Relaxed structures: Fr2Na3Br5

Films of Fr2Na3Br5 with (010) faces were cut to different thicknesses. Each has the bulk's composition, and bare surfaces. Indices refer to the conventional cell of the ordered crystal (C2/m). The in-plane lattice was held at the bulk's, and all atoms relaxed.

Fr2Na3Br5 (C2/m), relaxed in r2SCAN+rVV10:
{"group": "C2/m", "cell": {"a": 16.118, "b": 4.642, "c": 11.4, "beta": 124.68}, "sites": [["Br", "2d", 0, 0.5, 0.5], ["Br", "4i", 0.0717, 0.5, 0.9086], ["Br", "4i", 0.1875, 0, 0.3179], ["Fr", "4i", 0.1758, 0, 0.7712], ["Na", "2a", 0, 0, 0], ["Na", "4i", 0.116, 0.5, 0.3791]]}

The (010) surface of Fr2Na3Br5 (C2/m), 4.7 Å film, relaxed in HSE06:
20
Lattice="13.6128 -0.0334 0 -1.9958 11.443 0 0 0 15.3289" pbc="T T F"
Fr 3.735 1.666 5.749
Fr 7.882 9.743 5.749
Br 6.806 -0.017 6.002
Br 0.439 2.618 6.696
Br 11.178 8.792 6.696
Br 8.731 4.744 7.221
Br 2.886 6.666 7.221
Na 0 0 7.558
Na 11.479 3.65 7.612
Na 0.138 7.76 7.612
Na 7.943 2.022 7.717
Na 3.675 9.388 7.717
Na 5.809 5.705 7.77
Br 10.69 0.927 8.108
Br 0.927 10.482 8.108
Br 5.37 3.087 8.633
Br 6.247 8.323 8.633
Br -0.998 5.721 9.327
Fr 2.074 4.039 9.58
Fr 9.543 7.371 9.58

The (010) surface of Fr2Na3Br5 (C2/m), 4.7 Å film, relaxed in PBEsol:
20
Lattice="13.3813 0.0004 0 -1.934 11.2589 0 0 0 15.3289" pbc="T T F"
Fr 3.683 1.705 5.757
Fr 7.764 9.554 5.757
Br 6.691 0 5.964
Br 0.447 2.632 6.702
Br 11.001 8.628 6.702
Br 8.577 4.733 7.291
Br 2.87 6.526 7.291
Na 0 0 7.509
Na 11.284 3.641 7.626
Na 0.163 7.618 7.626
Na 7.821 1.989 7.703
Na 3.627 9.27 7.703
Na 5.724 5.63 7.82
Br 10.528 0.897 8.038
Br 0.919 10.362 8.038
Br 5.277 2.998 8.627
Br 6.17 8.261 8.627
Br -0.967 5.629 9.365
Fr 2.041 3.924 9.572
Fr 9.407 7.335 9.572

The (010) surface of Fr2Na3Br5 (C2/m), 4.7 Å film, relaxed in r2SCAN:
20
Lattice="13.5615 0.0072 0 -1.9544 11.3633 0 0 0 15.3289" pbc="T T F"
Fr 3.738 1.756 5.734
Fr 7.869 9.615 5.734
Br 6.781 0.004 6.016
Br 0.412 2.629 6.655
Br 11.195 8.742 6.655
Br 8.699 4.779 7.247
Br 2.908 6.591 7.247
Na 0 0 7.512
Na 11.431 3.667 7.601
Na 0.176 7.703 7.601
Na 7.934 2.025 7.728
Na 3.673 9.345 7.728
Na 5.804 5.685 7.817
Br 10.666 0.913 8.082
Br 0.941 10.457 8.082
Br 5.391 3.056 8.674
Br 6.216 8.314 8.674
Br -0.977 5.682 9.313
Fr 2.065 3.929 9.595
Fr 9.542 7.441 9.595

The (010) surface of Fr2Na3Br5 (C2/m), 7.0 Å film, relaxed in HSE06:
30
Lattice="13.6128 -0.0334 0 -1.9958 11.443 0 0 0 17.6578" pbc="T T F"
Br 8.025 4 6.321
Br 3.592 7.41 6.321
Fr 4.242 1.031 6.422
Br -0.998 5.721 6.425
Fr 7.375 10.378 6.422
Br 0.888 1.871 6.723
Na 12.005 3.028 6.653
Na -0.388 8.382 6.653
Br 10.729 9.539 6.723
Na 5.809 5.705 6.918
Na 0 0 8.829
Br 6.806 -0.017 8.829
Br 10.694 1.648 8.829
Na 7.816 2.742 8.829
Br 4.915 3.671 8.829
Fr 1.623 4.987 8.829
Fr 9.994 6.423 8.829
Br 6.702 7.739 8.829
Na 3.801 8.668 8.829
Br 0.923 9.762 8.829
Na 5.809 5.705 10.739
Br 0.888 1.871 10.935
Br 10.729 9.539 10.935
Na 12.005 3.028 11.005
Na -0.388 8.382 11.005
Fr 4.242 1.031 11.236
Br -0.998 5.721 11.233
Fr 7.375 10.378 11.236
Br 8.025 4 11.337
Br 3.592 7.41 11.337

The (010) surface of Fr2Na3Br5 (C2/m), 7.0 Å film, relaxed in r2SCAN:
30
Lattice="13.5615 0.0072 0 -1.9544 11.3633 0 0 0 17.6578" pbc="T T F"
Br 8.082 4.009 6.345
Br 3.525 7.361 6.345
Fr 4.205 1.024 6.418
Br -0.977 5.682 6.398
Fr 7.402 10.347 6.418
Na 11.881 3.056 6.644
Na -0.274 8.315 6.644
Br 0.843 1.877 6.736
Br 10.765 9.494 6.736
Na 5.804 5.685 6.924
Na 0 0 8.829
Br 6.781 0.004 8.829
Br 10.652 1.628 8.829
Na 7.805 2.732 8.829
Br 4.938 3.665 8.829
Fr 1.61 4.944 8.829
Fr 9.997 6.427 8.829
Br 6.669 7.706 8.829
Na 3.802 8.639 8.829
Br 0.955 9.742 8.829
Na 5.804 5.685 10.734
Br 0.843 1.877 10.921
Br 10.765 9.494 10.921
Na 11.881 3.056 11.014
Na -0.274 8.315 11.014
Fr 4.205 1.024 11.239
Fr 7.402 10.347 11.239
Br 8.082 4.009 11.313
Br -0.977 5.682 11.259
Br 3.525 7.361 11.313

The (010) surface of Fr2Na3Br5 (C2/m), 9.3 Å film, relaxed in r2SCAN+rVV10:
40
Lattice="13.4486 0.042 0 -1.9089 11.2406 0 0 0 19.9867" pbc="T T F"
Br -0.954 5.62 6.169
Na 11.94 2.96 6.442
Br 7.703 3.831 6.437
Br 3.837 7.452 6.437
Na -0.4 8.322 6.442
Br 1.031 1.826 6.547
Br 10.509 9.456 6.547
Fr 4.503 1.305 6.605
Fr 7.037 9.978 6.605
Na 5.77 5.641 7.399
Na 0 0 8.536
Fr 1.699 4.906 8.476
Fr 9.841 6.376 8.476
Br 10.597 1.647 8.58
Br 0.942 9.635 8.58
Na 7.766 2.69 9.005
Na 3.774 8.593 9.005
Br 6.724 0.021 9.112
Br 4.975 3.695 9.335
Br 6.565 7.587 9.335
Br 0.795 1.946 10.651
Br 10.745 9.337 10.651
Br -0.954 5.62 10.875
Na 11.453 2.994 10.982
Na 0.087 8.289 10.982
Br 8.621 4.036 11.407
Br 2.919 7.246 11.407
Fr 4.071 0.735 11.511
Na 5.77 5.641 11.45
Fr 7.469 10.547 11.511
Na 0 0 12.587
Br 4.739 3.815 13.439
Fr 1.267 4.336 13.382
Fr 10.273 6.946 13.382
Br 6.801 7.468 13.439
Br 11.515 1.853 13.549
Na 7.279 2.723 13.544
Na 4.261 8.56 13.544
Br 0.024 9.43 13.549
Br 6.724 0.021 13.817
